Relaxed structures from a DFT study of Cu on Si's site at the C core of the basal 90° Shockley partial in SiC (P63mc)

They can include metastable forms and reference structures, such as a clean host or a free molecule. Learned potentials proposed many of the starting structures, and made any amorphous part.

The defect in the dipole's cell (C448CuSi447, charge -2, net moment 1 μB), relaxed in r2SCAN:
896
Lattice="19.5527 -20.1928 -1.5565 17.7566 20.1928 1.5522 0 0 12.3107" pbc="T T T"
C 8.896 -5.504 -0.061
C 17.577 -17.965 -0.012
Si 19.371 -17.343 -0.007
C 19.453 -15.449 -0.009
Si 15.938 -14.796 -0.01
Si 21.244 -14.824 -0.009
C 15.969 -12.907 -0.011
C 21.282 -12.919 -0.012
Si 14.205 -12.276 -0.011
Si 19.513 -12.288 -0.011
Si 24.853 -12.307 -0.019
C 14.205 -10.406 -0.013
C 19.52 -10.396 -0.011
C 24.864 -10.392 -0.014
Si 12.428 -9.791 -0.014
Si 17.742 -9.766 -0.011
Si 23.084 -9.754 -0.012
Si 28.433 -9.76 -0.016
C 12.414 -7.922 -0.02
C 17.722 -7.875 -0.012
C 23.076 -7.842 -0.01
C 28.443 -7.828 -0.009
Si 8.886 -7.345 -0.033
Si 14.173 -7.288 -0.014
Si 19.489 -7.241 -0.01
Si 24.858 -7.196 -0.009
Si 30.236 -7.206 -0.017
C 14.138 -5.421 -0.013
C 19.439 -5.352 -0.01
C 24.83 -5.283 -0.004
C 30.262 -5.287 -0.02
Si 10.65 -4.878 -0.025
Si 5.42 -4.801 -0.017
Si 15.875 -4.751 -0.01
Si 21.201 -4.706 -0.01
Si 32.084 -4.69 -0.011
Si 26.62 -4.617 0.031
C 10.684 -3.062 -0.024
C 5.501 -2.919 -0.011
C 15.784 -2.864 -0.005
C 21.089 -2.811 -0.013
C 32.164 -2.783 -0.015
Si 13.99 -2.258 -0.001
Si 3.806 -2.23 0.016
Si 19.265 -2.198 -0.008
Si 24.642 -2.115 0.011
Si 30.377 -2.108 -0.028
C 13.787 -0.376 0.015
C 19.058 -0.314 -0.006
C 36.011 -0.304 -0.003
C 26.565 -2.682 0.091
C 4.068 -0.341 0.075
Si 11.936 0.196 0.069
Si 5.976 0.253 0.136
Si 27.168 0.537 0.371
Cu 9.33 0.149 1.085
C 8.102 -3.003 1.353
Si 25.077 0.535 1.403
C 8.875 2.193 1.445
C 20.228 -17.979 1.536
C 22.116 -15.463 1.532
C 16.804 -15.434 1.528
Si 18.584 -14.809 1.529
Si 23.921 -14.849 1.524
C 13.324 -12.885 1.528
C 18.622 -12.913 1.528
C 23.951 -12.933 1.523
Si 16.856 -12.283 1.527
Si 22.179 -12.294 1.526
C 11.549 -10.414 1.526
C 16.86 -10.401 1.526
C 22.19 -10.392 1.527
C 27.539 -10.402 1.523
Si 9.772 -9.805 1.524
Si 15.084 -9.779 1.527
Si 20.408 -9.762 1.528
Si 25.76 -9.752 1.525
C 9.766 -7.946 1.512
C 15.065 -7.9 1.525
C 20.392 -7.862 1.529
C 25.762 -7.827 1.529
Si 11.53 -7.323 1.525
Si 16.824 -7.258 1.528
Si 22.167 -7.224 1.529
Si 27.55 -7.186 1.534
C 11.514 -5.471 1.527
C 6.268 -5.447 1.518
C 16.776 -5.376 1.53
C 22.12 -5.329 1.53
C 27.558 -5.265 1.547
Si 8.046 -4.846 1.456
Si 13.251 -4.798 1.526
Si 18.527 -4.726 1.53
Si 23.892 -4.675 1.533
Si 29.386 -4.655 1.533
C 2.894 -2.868 1.545
C 13.195 -2.931 1.537
C 18.417 -2.835 1.532
C 23.777 -2.78 1.535
C 29.456 -2.758 1.534
Si 6.406 -2.339 1.532
Si 11.421 -2.329 1.52
Si 16.609 -2.219 1.537
Si 21.938 -2.174 1.531
Si 33.12 -2.174 1.528
C 21.693 -0.292 1.529
C 33.36 -0.281 1.502
Si 19.89 0.327 1.537
Si 35.163 0.336 1.526
Si 29.926 0.394 1.525
C 14.371 2.169 1.544
C 19.722 2.22 1.539
Si 10.665 2.697 1.512
Si 5.184 2.797 1.548
Si 16.136 2.812 1.542
Si 21.463 2.864 1.538
Si 31.857 2.893 1.545
C 5.243 4.705 1.538
C 10.677 4.651 1.53
C 16.06 4.707 1.54
C 21.393 4.749 1.544
C 31.919 4.778 1.544
Si 7.057 5.313 1.508
Si 12.447 5.299 1.537
Si 17.828 5.35 1.541
Si 28.424 5.457 1.548
C 7.073 7.242 1.527
C 12.44 7.223 1.539
C 17.794 7.248 1.542
C 23.117 7.282 1.547
C 28.424 7.32 1.543
Si 10.65 7.849 1.536
Si 16.007 7.864 1.542
Si 21.339 7.888 1.544
Si 26.649 7.917 1.548
C 10.657 9.775 1.541
C 16.006 9.762 1.544
C 21.329 9.765 1.543
C 26.643 9.774 1.539
Si 14.228 10.399 1.544
Si 19.558 10.397 1.544
Si 24.868 10.387 1.541
C 14.253 12.308 1.547
C 19.574 12.288 1.546
C 24.868 12.251 1.536
Si 16.042 12.929 1.547
Si 21.352 12.904 1.544
C 21.395 14.784 1.546
Si 27.662 -2.092 1.607
C 11.216 -0.522 1.572
C 1.347 -0.315 1.553
C 16.394 -0.335 1.553
Si 3.164 0.305 1.57
Si 14.553 0.271 1.572
C 3.347 2.198 1.554
C 30.081 2.287 1.559
C 24.909 2.386 1.551
Si 26.66 2.991 1.602
C 26.663 4.846 1.574
Si 23.143 5.404 1.551
C 16.099 14.824 1.55
Si 17.897 15.451 1.551
C 18.008 17.347 1.558
Si 16.261 17.994 1.554
C 28.155 -0.239 1.737
C 6.771 -0.51 1.783
C 8.247 -0.514 2.571
Si 8.825 -2.305 2.899
Si 8.884 -7.332 3.045
C 8.881 -5.48 3.021
Si 10.619 -4.827 3.047
Si 24.683 -2.119 3.043
C 24.411 -0.236 3
C 30.82 -0.249 3.015
Si 22.552 0.36 3.047
Si 7.936 2.741 2.961
C 7.936 4.674 3.044
C 17.572 -17.965 3.068
Si 19.367 -17.342 3.072
C 19.45 -15.448 3.069
Si 15.949 -14.783 3.068
Si 21.241 -14.823 3.068
C 15.976 -12.9 3.068
C 21.28 -12.918 3.066
Si 14.207 -12.278 3.068
Si 19.511 -12.288 3.067
Si 24.853 -12.307 3.06
C 14.206 -10.409 3.067
C 19.52 -10.396 3.067
C 24.864 -10.392 3.064
Si 12.431 -9.795 3.064
Si 17.741 -9.768 3.067
Si 23.084 -9.754 3.066
Si 28.433 -9.758 3.064
C 12.42 -7.932 3.059
C 17.721 -7.877 3.067
C 23.076 -7.842 3.067
C 28.443 -7.827 3.074
Si 14.174 -7.288 3.064
Si 19.488 -7.242 3.067
Si 24.859 -7.198 3.068
Si 30.236 -7.206 3.076
C 14.139 -5.419 3.065
C 19.437 -5.353 3.069
C 24.833 -5.287 3.069
C 30.264 -5.287 3.084
Si 5.422 -4.806 3.066
Si 15.874 -4.748 3.068
Si 21.199 -4.707 3.069
Si 32.09 -4.697 3.075
Si 26.623 -4.62 3.075
C 10.582 -2.952 3.054
C 5.508 -2.932 3.075
C 15.779 -2.859 3.076
C 21.083 -2.816 3.069
C 32.184 -2.802 3.08
C 26.573 -2.686 3.078
Si 13.98 -2.252 3.076
Si 3.799 -2.241 3.083
Si 19.263 -2.2 3.071
Si 30.415 -2.112 3.071
C 13.707 -0.375 3.135
C 3.973 -0.344 3.116
C 19.048 -0.316 3.07
C 36 -0.302 3.076
Si 11.777 0.188 3.137
Si 0.507 0.321 3.095
Si 17.241 0.307 3.08
Si 32.564 0.36 3.053
C 6.053 2.145 3.079
C 11.637 2.098 3.075
C 17.065 2.201 3.077
C 22.352 2.247 3.079
C 32.709 2.254 3.078
C 27.525 2.376 3.149
Si 2.488 2.831 3.096
Si 13.422 2.761 3.079
Si 18.816 2.841 3.076
Si 24.067 2.93 3.1
Si 34.485 2.869 3.078
Si 29.275 2.998 3.094
C 13.366 4.672 3.077
C 18.737 4.729 3.079
C 24.028 4.8 3.1
C 29.298 4.849 3.083
Si 9.749 5.273 3.059
Si 15.142 5.325 3.079
Si 20.494 5.373 3.081
Si 25.78 5.445 3.107
Si 31.069 5.435 3.082
C 9.754 7.214 3.075
C 15.117 7.234 3.081
C 20.461 7.262 3.082
C 25.768 7.31 3.091
Si 7.976 7.864 3.07
Si 13.327 7.854 3.079
Si 18.679 7.877 3.081
Si 23.992 7.906 3.086
Si 29.309 7.918 3.082
C 13.331 9.766 3.083
C 18.672 9.765 3.082
C 23.983 9.77 3.08
Si 11.552 10.417 3.081
Si 16.898 10.397 3.082
Si 22.213 10.395 3.081
C 11.569 12.345 3.085
C 16.921 12.297 3.085
C 22.221 12.274 3.081
Si 13.368 12.95 3.084
Si 18.703 12.92 3.085
Si 23.998 12.88 3.075
C 18.758 14.809 3.089
C 13.414 14.852 3.086
Si 20.548 15.433 3.087
Si 15.226 15.467 3.088
C 15.33 17.365 3.09
Si 18.92 17.982 3.097
Si 5.778 0.25 3.159
Si 27.875 0.564 3.444
Si 8.324 0.227 4.301
C 8.068 -3.007 4.499
Si 29.97 0.539 4.473
C 8.778 2.1 4.512
C 20.226 -17.978 4.611
Si 22.036 -17.359 4.615
C 22.114 -15.461 4.607
C 16.802 -15.436 4.607
Si 18.583 -14.811 4.609
Si 23.917 -14.846 4.6
C 13.321 -12.892 4.607
C 18.621 -12.914 4.607
C 23.949 -12.932 4.599
Si 16.856 -12.282 4.607
Si 22.177 -12.294 4.604
C 11.549 -10.414 4.603
C 16.86 -10.401 4.606
C 22.19 -10.391 4.605
C 27.539 -10.402 4.601
Si 9.772 -9.806 4.599
Si 15.084 -9.777 4.605
Si 20.409 -9.76 4.605
Si 25.761 -9.751 4.603
C 9.766 -7.946 4.585
C 15.065 -7.897 4.604
C 20.394 -7.86 4.606
C 25.761 -7.825 4.608
Si 11.529 -7.321 4.589
Si 16.824 -7.257 4.605
Si 22.17 -7.222 4.606
Si 27.545 -7.177 4.613
C 6.262 -5.461 4.599
C 11.511 -5.465 4.582
C 16.776 -5.375 4.607
C 22.127 -5.324 4.607
C 27.536 -5.241 4.625
Si 8.028 -4.856 4.558
Si 13.248 -4.799 4.6
Si 18.526 -4.727 4.608
Si 23.904 -4.668 4.606
Si 29.341 -4.604 4.609
C 2.895 -2.863 4.623
C 13.186 -2.924 4.608
C 18.416 -2.835 4.611
C 23.812 -2.765 4.598
C 29.338 -2.629 4.606
Si 11.412 -2.367 4.614
Si 6.392 -2.287 4.613
Si 16.611 -2.218 4.612
Si 21.95 -2.172 4.601
Si 33.131 -2.175 4.61
C 1.355 -0.316 4.643
C 16.411 -0.333 4.62
C 21.695 -0.293 4.577
C 33.361 -0.283 4.608
Si 14.588 0.28 4.628
Si 19.89 0.327 4.598
Si 35.161 0.336 4.619
Si 25.118 0.387 4.599
C 3.359 2.193 4.641
C 14.39 2.176 4.615
C 19.718 2.22 4.613
C 24.956 2.285 4.632
C 30.139 2.389 4.622
Si 10.665 2.67 4.587
Si 5.199 2.787 4.632
Si 16.149 2.818 4.615
Si 21.457 2.865 4.615
Si 31.891 2.935 4.619
C 10.648 4.619 4.608
C 5.248 4.698 4.621
C 16.066 4.711 4.617
C 21.39 4.751 4.62
C 26.66 4.832 4.649
C 31.939 4.807 4.62
Si 7.059 5.308 4.592
Si 12.441 5.286 4.612
Si 17.832 5.353 4.618
Si 23.137 5.417 4.627
Si 28.424 5.447 4.632
C 7.074 7.238 4.609
C 12.432 7.214 4.617
C 17.797 7.25 4.62
C 23.113 7.29 4.624
C 28.424 7.313 4.624
Si 10.648 7.852 4.612
Si 16.009 7.866 4.618
Si 21.337 7.892 4.621
Si 26.65 7.915 4.627
C 10.657 9.776 4.619
C 16.006 9.764 4.62
C 21.327 9.768 4.62
C 26.643 9.773 4.617
Si 14.228 10.402 4.62
Si 19.557 10.398 4.621
Si 24.869 10.389 4.618
C 14.252 12.311 4.623
C 19.574 12.288 4.623
C 24.869 12.255 4.613
Si 16.042 12.93 4.624
Si 21.352 12.904 4.621
C 16.098 14.825 4.627
C 21.395 14.782 4.623
Si 17.897 15.452 4.628
C 18.006 17.35 4.634
Si 16.258 17.995 4.631
Si 27.381 -2.064 4.674
C 6.571 -0.393 4.717
Si 3.18 0.3 4.67
Si 26.666 2.973 4.676
C 11.017 -0.54 4.82
C 26.893 -0.232 4.799
C 9.479 -0.549 5.512
Si 8.975 -2.38 5.973
C 17.576 -17.966 6.144
Si 19.369 -17.343 6.15
C 19.451 -15.449 6.147
Si 15.938 -14.797 6.145
Si 21.242 -14.823 6.147
C 15.969 -12.907 6.145
C 21.281 -12.919 6.144
Si 14.205 -12.277 6.144
Si 19.512 -12.288 6.144
Si 24.851 -12.307 6.137
C 14.204 -10.406 6.143
C 19.52 -10.396 6.144
C 24.864 -10.392 6.142
Si 12.428 -9.791 6.141
Si 17.742 -9.766 6.144
Si 23.084 -9.754 6.144
Si 28.433 -9.758 6.14
C 12.413 -7.921 6.136
C 17.723 -7.875 6.144
C 23.076 -7.842 6.145
C 28.443 -7.827 6.147
Si 8.885 -7.347 6.122
Si 14.171 -7.283 6.142
Si 19.49 -7.241 6.145
Si 24.858 -7.196 6.147
Si 30.236 -7.205 6.139
C 8.892 -5.504 6.096
C 14.134 -5.41 6.144
C 19.44 -5.352 6.145
C 30.262 -5.286 6.135
Si 10.646 -4.884 6.134
Si 5.416 -4.806 6.136
Si 15.874 -4.749 6.146
Si 21.202 -4.706 6.145
Si 32.084 -4.69 6.145
C 10.656 -3.057 6.142
C 5.492 -2.926 6.138
C 21.09 -2.811 6.142
C 32.165 -2.783 6.14
Si 19.268 -2.198 6.146
Si 30.377 -2.108 6.127
C 19.061 -0.313 6.148
C 24.233 -0.26 6.103
C 30.642 -0.216 6.08
Si 22.488 0.351 6.127
Si 32.498 0.37 6.126
C 11.683 2.119 6.134
Si 7.95 2.73 6.091
Si 13.455 2.786 6.145
C 7.949 4.658 6.13
Si 9.754 5.279 6.142
Si 7.975 7.867 6.148
C 24.83 -5.283 6.152
Si 26.62 -4.617 6.186
C 15.778 -2.86 6.152
C 26.565 -2.682 6.247
Si 13.986 -2.256 6.151
Si 3.796 -2.234 6.17
Si 24.642 -2.115 6.167
C 13.786 -0.37 6.173
C 4.037 -0.341 6.233
C 36.01 -0.304 6.152
Si 11.982 0.222 6.205
Si 0.501 0.322 6.171
Si 17.242 0.309 6.159
C 6.088 2.151 6.19
C 17.065 2.203 6.157
C 22.343 2.246 6.15
C 32.697 2.255 6.156
C 27.513 2.353 6.227
Si 18.818 2.839 6.155
Si 24.062 2.934 6.154
Si 29.266 2.946 6.176
Si 34.481 2.866 6.16
C 13.377 4.686 6.153
C 18.738 4.728 6.158
C 24.025 4.802 6.158
C 29.291 4.818 6.169
Si 15.151 5.333 6.154
Si 20.495 5.372 6.159
Si 25.779 5.443 6.181
Si 31.062 5.424 6.16
C 9.755 7.215 6.151
C 15.121 7.238 6.157
C 20.461 7.262 6.16
C 25.768 7.308 6.167
Si 13.329 7.855 6.154
Si 18.679 7.877 6.159
Si 23.992 7.905 6.163
Si 29.309 7.92 6.16
C 13.333 9.765 6.158
C 18.672 9.765 6.16
C 23.983 9.77 6.158
Si 11.554 10.413 6.158
Si 16.897 10.398 6.16
Si 22.212 10.393 6.159
C 11.575 12.334 6.163
C 16.92 12.297 6.162
C 22.219 12.271 6.159
Si 13.371 12.947 6.164
Si 18.703 12.92 6.162
Si 23.995 12.872 6.154
C 13.42 14.848 6.168
C 18.757 14.81 6.166
Si 20.547 15.435 6.165
Si 15.229 15.466 6.167
C 15.337 17.364 6.171
Si 18.92 17.982 6.177
Si 5.914 0.25 6.289
Si 27.168 0.537 6.527
Si 9.404 0.206 7.342
C 8.08 -3.017 7.531
Si 8.037 -4.862 7.618
Si 25.077 0.535 7.559
C 8.965 2.107 7.567
C 20.227 -17.979 7.692
C 22.115 -15.463 7.687
C 16.804 -15.434 7.684
Si 18.584 -14.809 7.684
Si 23.918 -14.849 7.68
C 13.324 -12.886 7.684
C 18.622 -12.913 7.683
C 23.949 -12.933 7.677
Si 16.856 -12.283 7.682
Si 22.178 -12.294 7.682
C 11.548 -10.414 7.681
C 16.86 -10.401 7.682
C 22.19 -10.391 7.682
C 27.54 -10.401 7.677
Si 9.772 -9.806 7.68
Si 15.084 -9.778 7.681
Si 20.408 -9.761 7.683
Si 25.761 -9.752 7.681
C 9.766 -7.945 7.668
C 15.066 -7.899 7.678
C 20.392 -7.862 7.684
C 25.763 -7.827 7.685
Si 11.53 -7.323 7.68
Si 16.825 -7.258 7.682
Si 22.167 -7.224 7.684
Si 27.55 -7.186 7.69
C 6.261 -5.453 7.674
C 11.512 -5.468 7.683
C 16.777 -5.375 7.683
C 22.121 -5.329 7.685
C 27.558 -5.265 7.702
Si 13.242 -4.787 7.682
Si 18.528 -4.726 7.684
Si 23.893 -4.675 7.688
Si 29.386 -4.655 7.688
C 2.891 -2.869 7.702
C 13.173 -2.901 7.691
C 18.419 -2.835 7.685
C 23.778 -2.78 7.69
C 29.456 -2.758 7.689
Si 6.38 -2.352 7.681
Si 11.394 -2.311 7.677
Si 16.613 -2.218 7.69
Si 21.939 -2.174 7.686
Si 33.12 -2.174 7.684
C 11.16 -0.422 7.732
C 1.341 -0.316 7.713
C 16.402 -0.333 7.703
C 21.694 -0.292 7.684
C 33.36 -0.281 7.658
Si 3.153 0.304 7.732
Si 14.577 0.28 7.725
Si 19.892 0.328 7.692
Si 35.163 0.335 7.682
Si 29.926 0.394 7.68
C 3.347 2.198 7.712
C 14.38 2.176 7.698
C 19.722 2.22 7.694
C 30.081 2.287 7.714
C 24.909 2.386 7.706
Si 5.182 2.8 7.706
Si 10.751 2.752 7.668
Si 16.146 2.818 7.697
Si 21.464 2.865 7.693
Si 31.857 2.893 7.7
C 5.243 4.705 7.694
C 10.684 4.662 7.684
C 16.064 4.711 7.695
C 21.393 4.749 7.699
C 26.663 4.846 7.729
C 31.919 4.778 7.699
Si 7.055 5.313 7.666
Si 12.463 5.311 7.693
Si 17.831 5.353 7.696
Si 23.143 5.404 7.706
Si 28.424 5.458 7.704
C 7.073 7.24 7.682
C 12.441 7.227 7.695
C 17.796 7.25 7.698
C 23.117 7.282 7.702
C 28.424 7.32 7.698
Si 10.651 7.852 7.692
Si 16.008 7.867 7.697
Si 21.339 7.888 7.699
Si 26.649 7.917 7.704
C 10.657 9.775 7.697
C 16.006 9.764 7.699
C 21.329 9.765 7.698
C 26.643 9.775 7.694
Si 14.228 10.4 7.699
Si 19.558 10.397 7.699
Si 24.867 10.387 7.696
C 14.253 12.309 7.702
C 19.573 12.287 7.701
C 24.867 12.251 7.692
Si 16.042 12.929 7.702
Si 21.351 12.903 7.699
C 16.099 14.824 7.706
C 21.393 14.782 7.701
Si 17.897 15.451 7.706
C 18.007 17.347 7.713
Si 16.261 17.994 7.709
Si 27.662 -2.092 7.763
Si 26.66 2.991 7.757
C 6.724 -0.513 7.897
C 28.156 -0.239 7.893
C 8.24 -0.503 8.585
Si 8.812 -2.321 9.09
Si 7.943 2.724 9.133
C 17.572 -17.965 9.223
Si 19.366 -17.341 9.228
C 19.449 -15.447 9.224
Si 15.949 -14.783 9.223
Si 21.241 -14.822 9.224
C 15.976 -12.9 9.223
C 21.28 -12.918 9.221
Si 14.207 -12.279 9.224
Si 19.511 -12.288 9.222
Si 24.854 -12.307 9.213
C 14.206 -10.409 9.221
C 19.52 -10.396 9.222
C 24.865 -10.392 9.219
Si 12.431 -9.796 9.219
Si 17.741 -9.768 9.222
Si 23.084 -9.754 9.221
Si 28.433 -9.759 9.22
C 12.42 -7.932 9.213
C 17.721 -7.877 9.221
C 23.076 -7.842 9.223
C 28.443 -7.827 9.229
Si 8.884 -7.334 9.203
Si 14.175 -7.286 9.215
Si 19.489 -7.242 9.222
Si 24.859 -7.198 9.224
Si 30.236 -7.206 9.231
C 8.881 -5.482 9.178
C 14.14 -5.416 9.213
C 19.438 -5.353 9.224
C 24.833 -5.287 9.224
C 30.264 -5.287 9.24
Si 5.418 -4.81 9.225
Si 10.618 -4.825 9.203
Si 15.877 -4.748 9.222
Si 21.2 -4.707 9.224
Si 32.09 -4.697 9.231
Si 26.623 -4.62 9.231
C 5.502 -2.935 9.234
C 10.579 -2.942 9.204
C 15.783 -2.858 9.225
C 21.083 -2.816 9.224
C 32.184 -2.802 9.235
C 26.573 -2.686 9.234
Si 13.989 -2.252 9.233
Si 3.795 -2.243 9.242
Si 19.264 -2.2 9.226
Si 24.683 -2.119 9.199
Si 30.415 -2.112 9.226
C 19.049 -0.316 9.224
C 36 -0.302 9.234
C 24.411 -0.236 9.155
C 30.819 -0.249 9.171
Si 17.244 0.308 9.236
Si 22.552 0.36 9.203
Si 32.564 0.36 9.209
C 6.064 2.136 9.227
C 11.662 2.114 9.235
C 17.066 2.203 9.234
C 22.352 2.247 9.235
C 32.708 2.254 9.233
Si 13.443 2.774 9.242
Si 18.817 2.841 9.232
Si 34.484 2.87 9.234
Si 29.275 2.998 9.249
C 7.947 4.654 9.18
C 13.373 4.68 9.234
C 18.737 4.729 9.235
C 29.298 4.849 9.238
Si 9.755 5.275 9.222
Si 15.149 5.33 9.236
Si 20.495 5.373 9.237
Si 31.068 5.435 9.238
C 9.755 7.212 9.229
C 15.119 7.237 9.236
C 20.461 7.262 9.238
C 25.768 7.31 9.246
Si 7.975 7.867 9.224
Si 13.328 7.856 9.237
Si 18.679 7.877 9.237
Si 23.992 7.905 9.241
Si 29.309 7.918 9.238
C 13.331 9.767 9.238
C 18.671 9.764 9.238
C 23.983 9.769 9.236
Si 11.552 10.418 9.237
Si 16.897 10.397 9.238
Si 22.212 10.393 9.237
C 11.57 12.345 9.24
C 16.92 12.297 9.241
C 22.219 12.272 9.237
Si 13.368 12.95 9.24
Si 18.702 12.919 9.241
Si 23.994 12.875 9.231
C 18.757 14.808 9.244
C 13.414 14.852 9.241
Si 20.546 15.431 9.243
Si 15.226 15.467 9.244
C 15.33 17.365 9.246
C 13.729 -0.371 9.273
C 3.977 -0.346 9.274
Si 5.782 0.24 9.311
Si 11.857 0.203 9.32
Si 0.506 0.321 9.254
C 27.525 2.376 9.304
Si 2.487 2.831 9.253
Si 24.067 2.93 9.256
C 24.028 4.801 9.256
Si 25.78 5.445 9.263
Si 18.917 17.981 9.254
Si 27.875 0.564 9.599
Si 8.379 0.22 10.416
Si 29.969 0.539 10.628
C 9.767 -7.947 10.74
Si 11.53 -7.321 10.743
C 11.514 -5.465 10.732
Si 8.026 -4.857 10.717
C 8.06 -3.015 10.663
C 21.694 -0.293 10.733
C 8.788 2.101 10.66
Si 7.061 5.304 10.743
C 20.227 -17.977 10.765
Si 22.039 -17.359 10.769
C 22.116 -15.461 10.761
C 16.802 -15.436 10.763
Si 18.583 -14.81 10.764
Si 23.921 -14.848 10.754
C 13.321 -12.892 10.762
C 18.622 -12.914 10.762
C 23.951 -12.932 10.753
Si 16.856 -12.283 10.763
Si 22.179 -12.294 10.759
C 11.549 -10.414 10.758
C 16.86 -10.401 10.761
C 22.19 -10.392 10.76
C 27.538 -10.404 10.755
Si 9.773 -9.806 10.755
Si 15.084 -9.777 10.759
Si 20.409 -9.761 10.761
Si 25.761 -9.751 10.758
C 15.065 -7.898 10.757
C 20.394 -7.86 10.761
C 25.761 -7.826 10.763
Si 16.824 -7.258 10.76
Si 22.17 -7.222 10.762
Si 27.545 -7.177 10.768
C 6.26 -5.464 10.756
C 16.776 -5.376 10.761
C 22.127 -5.324 10.763
C 27.536 -5.241 10.781
Si 13.256 -4.805 10.754
Si 18.527 -4.727 10.762
Si 23.904 -4.668 10.761
Si 29.34 -4.604 10.765
C 2.896 -2.863 10.782
C 13.21 -2.939 10.757
C 18.417 -2.836 10.764
C 23.811 -2.765 10.753
C 29.338 -2.629 10.761
Si 11.445 -2.371 10.761
Si 6.398 -2.294 10.773
Si 16.613 -2.219 10.768
Si 21.949 -2.172 10.756
Si 33.131 -2.175 10.766
Si 27.381 -2.064 10.829
C 6.625 -0.401 10.849
C 1.362 -0.316 10.801
C 16.412 -0.334 10.773
C 33.36 -0.282 10.764
Si 3.191 0.3 10.831
Si 14.59 0.278 10.793
Si 19.889 0.327 10.754
Si 35.161 0.337 10.775
Si 25.117 0.387 10.754
C 3.362 2.193 10.792
C 14.389 2.175 10.776
C 19.717 2.219 10.77
C 24.956 2.285 10.787
C 30.139 2.389 10.777
Si 10.669 2.666 10.759
Si 5.204 2.783 10.789
Si 16.147 2.817 10.775
Si 21.457 2.865 10.771
Si 31.89 2.935 10.774
Si 26.666 2.973 10.831
C 10.649 4.618 10.764
C 5.25 4.695 10.77
C 16.066 4.711 10.774
C 21.39 4.75 10.776
C 26.66 4.832 10.805
C 31.939 4.807 10.775
Si 12.441 5.286 10.772
Si 17.832 5.353 10.775
Si 23.136 5.417 10.782
Si 28.424 5.447 10.787
C 7.074 7.237 10.755
C 12.432 7.214 10.772
C 17.797 7.25 10.775
C 23.113 7.29 10.78
C 28.424 7.313 10.779
Si 10.648 7.851 10.771
Si 16.009 7.866 10.775
Si 21.337 7.891 10.777
Si 26.65 7.915 10.782
C 10.657 9.776 10.774
C 16.006 9.764 10.776
C 21.327 9.767 10.776
C 26.643 9.772 10.772
Si 14.228 10.402 10.777
Si 19.557 10.397 10.777
Si 24.869 10.388 10.773
C 14.252 12.311 10.779
C 19.573 12.287 10.779
C 24.868 12.254 10.769
Si 16.042 12.93 10.78
Si 21.35 12.902 10.777
C 16.098 14.825 10.782
C 21.393 14.781 10.779
Si 17.897 15.452 10.784
C 18.006 17.35 10.791
Si 16.257 17.995 10.788
C 11.111 -0.552 10.903
C 26.893 -0.232 10.954
C 9.6 -0.636 11.392
Si 9.031 -2.308 12.099
C 30.642 -0.216 12.235
C 24.233 -0.26 12.258
Si 0.504 0.323 12.326
Si 17.236 0.306 12.318
Si 22.487 0.351 12.283
Si 32.497 0.37 12.281
C 6.085 2.15 12.339
C 11.66 2.104 12.299
C 17.063 2.2 12.315
C 22.343 2.246 12.306
C 32.696 2.255 12.312
Si 7.95 2.722 12.274
Si 13.431 2.773 12.309
Si 18.816 2.837 12.312
Si 24.062 2.934 12.309
Si 29.266 2.946 12.332
Si 34.481 2.867 12.315
C 7.939 4.672 12.269
C 13.371 4.679 12.309
C 18.736 4.727 12.314
C 24.025 4.802 12.314
C 29.291 4.818 12.324
Si 9.748 5.272 12.304
Si 15.145 5.328 12.311
Si 20.495 5.372 12.315
Si 25.779 5.443 12.336
Si 31.062 5.424 12.316
C 9.755 7.214 12.306
C 15.119 7.236 12.312
C 20.461 7.261 12.316
C 25.768 7.308 12.323
Si 7.976 7.863 12.301
Si 13.328 7.853 12.312
Si 18.679 7.876 12.315
Si 23.992 7.905 12.319
Si 29.309 7.92 12.315
C 13.332 9.764 12.313
C 18.671 9.764 12.316
C 23.983 9.769 12.313
Si 11.554 10.413 12.314
Si 16.897 10.397 12.316
Si 22.211 10.392 12.315
C 11.575 12.334 12.318
C 16.92 12.297 12.318
C 22.218 12.269 12.315
Si 13.37 12.947 12.32
Si 18.703 12.92 12.318
Si 23.994 12.871 12.31
C 13.42 14.848 12.324
C 18.757 14.81 12.322
Si 20.547 15.435 12.322
Si 15.229 15.466 12.323
C 15.336 17.364 12.327
Si 18.921 17.982 12.334
C 27.513 2.353 12.383
